Relaxed surfaces of B2Fe5Ir (Amm2)

Miller indices refer to the conventional cell with roughly a = 2.9 Å, b = 2.9 Å, c = 19.7 Å. A slab's termination, or an adsorbate's site, needn't be the most stable one. Unless it was free, the lattice is the bulk crystal's, which may come from another functional.

A (001) slab (4 B, 10 Fe and 2 Ir atoms, net moment 27.9 μB), relaxed in r2SCAN with the first 8 atoms held:
16
Lattice="2.9151 0 0 0 2.9332 0 0 0 32.4483" pbc="T T F"
Fe 0 1.467 12.379
Ir 1.458 0 13.937
Fe 0 1.467 15.468
Fe 1.458 0 16.981
B 0 1.467 17.668
B 0 0 18.63
Fe 1.458 1.467 19.291
Fe 0 0 20.807
Fe 0 0 7.369
B 1.458 1.467 7.73
B 1.458 0 8.804
Fe 0 1.467 9.498
Fe 1.458 0 10.987
Fe 1.458 1.467 22.175
Ir 0 0 23.774
Fe 1.458 1.467 25.232

A (111) slab (12 B, 30 Fe and 6 Ir atoms, net moment 84.8 μB), relaxed in r2SCAN with the first 16 atoms held:
48
Lattice="4.1354 0 0 1.0275 9.8748 0 0 0 25.5289" pbc="T T F"
B 2.08 0.26 11.273
Fe 4.148 0.918 11.342
Fe 2.08 2.426 11.501
Fe 4.148 3.81 11.646
Ir 2.08 5.36 11.809
Fe 4.148 6.882 11.97
Fe 2.08 8.386 12.128
B 4.148 9.07 12.2
B 0.026 0.044 13.329
Fe 2.093 0.702 13.398
Fe 4.161 2.209 13.557
Fe 2.093 3.593 13.703
Ir 4.161 5.143 13.866
Fe 2.093 6.666 14.026
Fe 4.161 8.17 14.184
B 2.093 8.854 14.256
B 2.047 0.754 7.207
Fe 4.181 1.402 7.356
Fe 2.078 2.853 7.437
Fe 4.146 4.315 7.491
Ir 2.082 5.791 7.795
Fe 4.151 7.277 7.794
B 4.151 9.477 7.867
Fe 2.107 8.849 8.051
B 4.119 0.437 9.186
Fe 2.081 1.131 9.336
Fe 4.147 2.647 9.444
Fe 2.078 4.032 9.588
Ir 4.147 5.585 9.762
Fe 2.076 7.119 9.9
Fe 4.138 8.605 10.064
B 2.062 9.289 10.15
B 3.135 9.695 15.382
Fe 4.169 0.475 15.46
Fe 2.098 1.994 15.642
Fe 4.163 3.378 15.768
Ir 2.098 4.933 15.914
Fe 4.164 6.463 16.077
Fe 2.096 7.941 16.19
B 4.193 8.666 16.337
Fe 2.072 0.221 17.481
Fe 4.159 1.769 17.611
B 1.058 9.47 17.66
Fe 2.092 3.217 17.878
Ir 4.161 4.731 17.883
Fe 2.09 6.182 18.181
Fe 4.134 7.677 18.172
B 2.134 8.317 18.33

A (110) slab (20 B, 50 Fe and 10 Ir atoms, net moment 142.2 μB), relaxed in r2SCAN:
80
Lattice="4.1354 0 0 0 19.6411 0 0 0 23.6245" pbc="T T F"
Fe 2.093 4.125 7.15
B 4.133 0.589 7.211
Fe 0.028 2.692 7.247
Fe 2.1 7.057 7.151
B 2.06 9.188 7.197
Fe 2.13 1.248 7.298
Ir 0.029 5.596 7.316
Fe 0.061 8.535 7.296
B 3.135 10.271 7.966
B 1.073 19.145 7.97
Fe 1.074 13.927 8.107
Fe 1.075 16.945 8.101
Fe 1.091 10.871 8.208
Fe 3.144 12.433 8.22
Ir 3.141 15.458 8.237
Fe 3.164 18.542 8.211
B 2.065 0.46 9.214
B 4.13 9.351 9.221
Fe 0.027 1.164 9.3
Fe 2.092 2.677 9.272
Fe 0.022 4.055 9.293
Ir 2.09 5.609 9.301
Fe 0.022 7.14 9.288
Fe 2.091 8.617 9.298
Fe 3.122 10.938 10.234
Fe 1.066 12.47 10.19
Fe 3.136 13.87 10.193
Ir 1.068 15.441 10.21
Fe 3.133 16.989 10.198
Fe 1.056 18.491 10.229
B 1.052 10.279 10.271
B 3.117 19.18 10.268
B 0.019 0.495 11.322
Fe 2.09 1.143 11.322
Fe 0.021 2.657 11.349
Fe 2.089 7.14 11.349
Fe 0.023 8.657 11.324
B 2.085 9.32 11.324
Fe 2.089 4.052 11.366
Ir 0.022 5.61 11.364
B 3.14 10.316 12.303
Fe 1.069 10.964 12.303
Fe 3.138 12.478 12.276
Fe 1.07 13.872 12.258
Ir 3.137 15.43 12.261
Fe 1.07 16.961 12.276
Fe 3.135 18.477 12.3
B 1.073 19.141 12.3
B 2.107 0.458 13.354
Fe 0.037 1.117 13.391
Fe 2.093 2.65 13.434
Fe 0.023 4.05 13.431
Ir 2.091 5.621 13.414
Fe 0.026 7.169 13.426
Fe 2.103 8.67 13.396
B 0.042 9.359 13.356
Fe 3.132 10.985 14.325
Fe 3.137 13.876 14.331
Ir 1.069 15.43 14.324
Fe 3.137 16.96 14.337
Fe 1.068 18.437 14.327
B 1.094 10.281 14.411
Fe 1.067 12.498 14.352
B 3.164 19.171 14.403
Fe 2.068 1.051 15.417
Fe 0.015 2.612 15.405
Ir 0.018 5.638 15.387
Fe 4.131 8.722 15.414
Fe 2.085 4.106 15.517
Fe 2.084 7.124 15.523
B 0.024 0.45 15.658
B 2.086 9.325 15.654
Fe 1.029 11.068 16.326
Ir 3.13 15.417 16.309
Fe 3.098 18.356 16.328
B 3.162 10.41 16.414
Fe 3.131 12.513 16.378
B 1.099 19.008 16.427
Fe 1.066 13.946 16.475
Fe 1.059 16.878 16.474

A (017) slab (12 B, 30 Fe and 6 Ir atoms, net moment 85.4 μB), relaxed in r2SCAN with the first 16 atoms held:
48
Lattice="2.9332 0 0 0 14.1613 0 0 0 25.1211" pbc="T T F"
B 1.467 9.626 11.203
Fe 1.467 1.757 11.435
Fe 1.467 11.802 11.362
Fe 0 13.903 11.443
Ir 0 3.888 11.548
Fe 1.467 6 11.64
Fe 0 8.099 11.719
B 0 10.293 11.896
B 1.467 7.526 13.225
Fe 1.467 9.702 13.384
Fe 0 11.803 13.465
Fe 1.467 13.818 13.457
Ir 0 1.788 13.569
Fe 1.467 3.9 13.661
Fe 0 5.999 13.74
B 0 8.193 13.918
B 1.467 13.792 7.224
Fe 1.467 1.828 7.449
Fe 0 3.891 7.413
Fe 1.467 6 7.375
B 0 0.344 7.507
Fe 1.467 10.208 7.518
Ir 0 8.142 7.615
Fe 0 12.367 7.762
B 1.467 11.73 9.15
Fe 0 1.8 9.416
Fe 1.467 3.838 9.398
Fe 1.467 13.891 9.385
Ir 0 5.958 9.519
Fe 1.467 8.1 9.614
Fe 0 10.214 9.689
B 0 12.407 9.894
B 1.467 5.409 15.219
Fe 1.467 7.6 15.415
Fe 0 9.693 15.503
Fe 1.467 11.74 15.481
Ir 0 13.885 15.608
Fe 1.467 1.833 15.702
Fe 0 3.909 15.7
B 0 6.079 15.948
Fe 1.467 5.437 17.33
Fe 0 7.642 17.466
Ir 0 11.741 17.503
B 1.467 3.313 17.633
Fe 1.467 9.666 17.556
Fe 0 1.809 17.653
Fe 1.467 13.866 17.756
B 0 4.011 17.877

A (113) slab (12 B, 30 Fe and 6 Ir atoms, net moment 84.9 μB), relaxed in r2SCAN with the first 19 atoms held:
48
Lattice="4.1354 0 0 -1.053 10.2986 0 0 0 25.7713" pbc="T T F"
Fe 0 2.533 10.684
B -0.013 9.527 10.725
Fe 2.068 3.861 11.103
Ir 0 5.347 11.573
Fe 2.068 6.806 12.034
B 1.027 10.133 12
Fe 0.013 0.465 12.199
Fe 0 8.249 12.489
Fe 2.08 1.911 12.656
B 2.068 8.904 12.696
Fe 0.013 3.238 13.075
Ir 2.08 4.724 13.544
Fe 0.013 6.184 14.005
B 3.108 9.51 13.972
Fe 1.04 10.141 14.171
Fe 2.08 7.626 14.461
Fe 0.026 1.288 14.628
B 0.013 8.282 14.668
Fe 2.093 2.615 15.047
Fe 2.073 5.269 7.229
Ir 0 6.644 7.792
B 2.034 1.121 8.109
Fe 2.071 8.065 8.066
Fe 0.036 1.72 8.353
Fe 0.014 9.53 8.603
B 2.062 10.174 8.555
Fe 2.07 3.119 8.722
Fe 0.002 4.436 9.004
Ir 2.07 5.957 9.627
B -0.019 0.434 10.002
Fe -0.001 7.449 10.084
Fe 2.077 1.084 10.27
Fe 2.058 8.884 10.514
Ir 0.021 4.122 15.501
B 1.058 8.893 15.93
Fe 2.085 5.559 15.975
Fe 3.113 9.501 16.138
Fe 0.016 6.985 16.364
B 2.114 7.652 16.638
Fe 2.088 0.686 16.735
Fe 0.02 2.085 17.088
Ir 2.087 3.496 17.406
Fe 0.013 4.867 17.977
Fe 1.013 8.752 18.005
B 3.109 8.17 18.1
Fe 2.056 6.313 18.266
Fe 0.022 0.012 18.369
B 0.052 6.918 18.546

A (015) slab (10 B, 25 Fe and 5 Ir atoms, net moment 71.9 μB), relaxed in r2SCAN with the first 15 atoms held:
40
Lattice="2.9332 0 0 0 12.2293 0 0 0 25.6837" pbc="T T F"
Fe 0 3.403 10.732
Fe 1.467 1.32 11.001
Ir 0 11.452 11.259
Fe 1.467 9.331 11.501
Fe 0 7.345 11.842
Fe 1.467 5.259 12.109
B 1.467 3.087 12.312
B 0 3.859 12.885
Fe 0 1.666 13.073
Fe 1.467 11.812 13.342
Ir 0 9.714 13.6
Fe 1.467 7.594 13.842
Fe 0 5.608 14.183
Fe 1.467 3.522 14.45
B 1.467 1.35 14.653
Fe 0 10.848 7.313
Fe 1.467 8.782 7.575
B 1.467 6.563 7.7
B 0 7.291 7.858
Fe 0 5.227 8.47
Fe 1.467 3.04 8.592
Ir 0 1.016 8.957
Fe 1.467 11.115 9.173
Fe 0 9.058 9.508
Fe 1.467 6.994 9.813
B 1.467 4.822 9.938
B 0 5.609 10.561
B 0 2.129 15.249
Fe 0 12.176 15.366
Fe 1.467 10.126 15.693
Ir 0 8.033 15.948
Fe 1.467 5.893 16.164
Fe 0 3.878 16.524
Fe 1.467 1.74 16.772
B 1.467 11.883 17.334
B 0 0.38 17.487
Fe 0 10.412 17.626
Fe 1.467 8.356 18.073
Ir 0 6.222 18.157
Fe 1.467 4.183 18.446

A (115) slab (12 B, 30 Fe and 6 Ir atoms, net moment 85 μB), relaxed in r2SCAN with the first 19 atoms held:
48
Lattice="4.1354 0 0 1.002 11.0979 0 0 0 25.6888" pbc="T T F"
Fe 4.123 7.279 10.819
Fe 2.068 3.582 11.21
B 3.082 10.559 11.377
Fe 2.055 8.618 11.524
Fe 0.013 0.046 11.685
B 4.123 9.226 11.844
Ir 4.135 4.962 11.936
Fe 2.08 1.388 12.392
Fe 2.068 6.316 12.649
Fe 4.148 2.619 13.04
B 1.027 9.596 13.207
Fe 4.135 7.655 13.354
Fe 3.095 10.181 13.515
B 2.068 8.263 13.674
Ir 2.08 3.999 13.766
Fe 4.161 0.425 14.221
Fe 4.148 5.353 14.479
Fe 2.093 1.656 14.869
B 3.108 8.633 15.037
Fe 4.118 9.196 7.328
B 2.043 1.444 7.792
B 3.122 0.14 7.999
Fe 2.083 10.633 7.993
Fe 4.175 1.991 8.179
Ir 4.122 6.98 8.441
Fe 2.074 3.288 8.764
Fe 2.053 8.261 8.892
Fe 4.131 4.53 9.359
B 4.114 0.418 9.547
Fe 4.116 9.606 9.71
Fe 2.077 0.998 9.924
Ir 2.061 5.851 9.993
B 2.035 10.178 10.032
Fe 4.141 2.346 10.581
Fe 2.072 6.694 15.131
Fe 1.038 9.203 15.334
B 4.168 7.313 15.514
Ir 4.154 3.086 15.673
Fe 3.099 10.54 16.049
Fe 2.077 4.405 16.343
Fe 4.163 0.714 16.76
Fe 4.119 5.731 16.886
B 1.034 7.57 17.034
Fe 3.083 8.215 17.107
Ir 2.095 1.978 17.261
B 2.125 6.281 17.266
Fe 1.029 9.572 17.742
Fe 3.096 10.827 18.389

A (106) slab (20 B, 50 Fe and 10 Ir atoms, net moment 139.8 μB), relaxed in r2SCAN with the first 24 atoms held:
80
Lattice="5.8303 0 0 -1.4576 13.1862 0 0 0 25.2426" pbc="T T F"
Fe 1.458 1.421 10.797
Fe 4.373 1.421 10.797
Fe 0 3.528 10.878
Fe 2.915 3.528 10.878
B 1.458 4.999 11.529
B 4.373 4.999 11.529
B 1.458 6.695 11.979
B 4.373 6.695 11.979
Fe 0 8.185 12.613
Fe 2.915 8.185 12.613
Fe 1.458 10.291 12.696
Fe 4.373 10.291 12.696
Fe 0 1.363 12.818
Fe 2.915 1.363 12.818
Ir 0 12.409 12.766
Ir 2.915 12.409 12.766
Fe 1.458 3.378 12.982
Fe 4.373 3.378 12.982
Fe 0 5.486 13.063
Fe 2.915 5.486 13.063
B 1.458 6.957 13.714
B 4.373 6.957 13.714
B 1.458 8.652 14.164
B 4.373 8.652 14.164
B 1.458 1.07 7.427
B 1.457 2.706 7.599
B 4.372 2.787 7.741
Fe 1.456 6.344 8.231
Fe 4.374 6.348 8.221
Fe -0.021 4.193 8.31
Fe 2.936 4.193 8.311
Fe 1.467 10.558 8.412
Fe 4.362 10.556 8.412
Ir 0 8.41 8.502
Ir 2.914 8.401 8.505
Fe -0.003 12.647 8.57
Fe 2.916 12.68 8.58
Fe -0.047 1.585 8.692
Fe 2.961 1.585 8.692
B 1.457 3.038 9.32
B 4.373 3.037 9.438
B 1.458 4.734 9.771
B 4.373 4.762 9.769
Fe 0.003 6.212 10.427
Fe 2.912 6.212 10.427
Fe 1.455 8.331 10.508
Fe 4.375 8.331 10.509
Ir 0 10.487 10.556
Ir 2.914 10.475 10.566
Fe 1.463 12.595 10.619
Fe 4.367 12.595 10.622
Fe 0.011 10.124 14.745
Fe 2.905 10.124 14.745
Fe 4.373 12.253 14.838
Fe 1.457 12.219 14.902
Ir 1.463 1.145 14.972
Ir 4.368 1.145 14.971
Fe 0.001 3.3 15.004
Fe 2.915 3.303 15.004
Fe 1.457 5.338 15.182
Fe 4.373 5.339 15.18
Fe 0.008 7.429 15.246
Fe 2.907 7.429 15.246
B 1.458 8.942 15.944
B 4.372 8.888 15.874
B 4.373 10.634 16.219
B 1.458 10.64 16.496
Fe -0.037 12.036 16.878
Fe 2.953 12.036 16.877
Ir 1.457 3.134 17.027
Ir 4.374 3.133 17.025
Fe 0.001 0.965 17.119
Fe 2.915 0.974 17.131
Fe 0.001 5.217 17.237
Fe 2.914 5.216 17.235
Fe 1.458 7.273 17.334
Fe 4.373 7.255 17.302
Fe -0.078 9.435 17.281
Fe 2.993 9.436 17.282
B 4.373 10.912 17.916

A (013) slab (8 B, 20 Fe and 4 Ir atoms, net moment 58.3 μB), relaxed in r2SCAN with the first 13 atoms held:
32
Lattice="2.9332 0 0 0 10.75 0 0 0 24.7473" pbc="T T F"
Fe 1.467 2.821 10.538
Ir 0 7.494 11.023
B 1.467 0.745 11.209
B 0 1.624 11.601
Fe 1.467 5.477 11.721
Fe 0 10.274 12.261
Fe 0 3.613 12.486
Fe 1.467 8.299 12.977
Fe 1.467 1.635 13.201
Ir 0 6.308 13.686
B 1.467 10.309 13.872
B 0 0.438 14.264
Fe 1.467 4.291 14.384
Fe 0 6.037 7.31
Fe 1.467 10.677 7.755
Fe 1.467 4.093 7.995
Ir 0 8.709 8.38
B 1.467 1.938 8.509
B 0 2.791 8.748
Fe 1.467 6.706 9.071
Fe 0 0.755 9.587
Fe 0 4.788 9.843
Fe 1.467 9.49 10.288
Fe 0 9.08 14.858
Fe 0 2.42 15.161
Fe 1.467 7.129 15.612
Fe 1.467 0.384 15.866
Ir 0 5.125 16.321
B 1.467 9.184 16.83
B 0 9.89 16.848
Fe 1.467 3.182 16.961
Fe 0 7.744 17.38
